Relaxed crystal structures

LaTeF (P63/mmc), relaxed in r2SCAN:
{"group": "P6_3/mmc", "cell": {"a": 4.309, "c": 9.078}, "sites": [["La", "2c", "1/3", "2/3", 0.25], ["Te", "2a", 0, 0, 0], ["F", "2d", "1/3", "2/3", 0.75]]}

LaPoF (P63/mmc), relaxed in r2SCAN:
{"group": "P6_3/mmc", "cell": {"a": 4.344, "c": 9.349}, "sites": [["La", "2c", "1/3", "2/3", 0.25], ["Po", "2a", 0, 0, 0], ["F", "2d", "1/3", "2/3", 0.75]]}
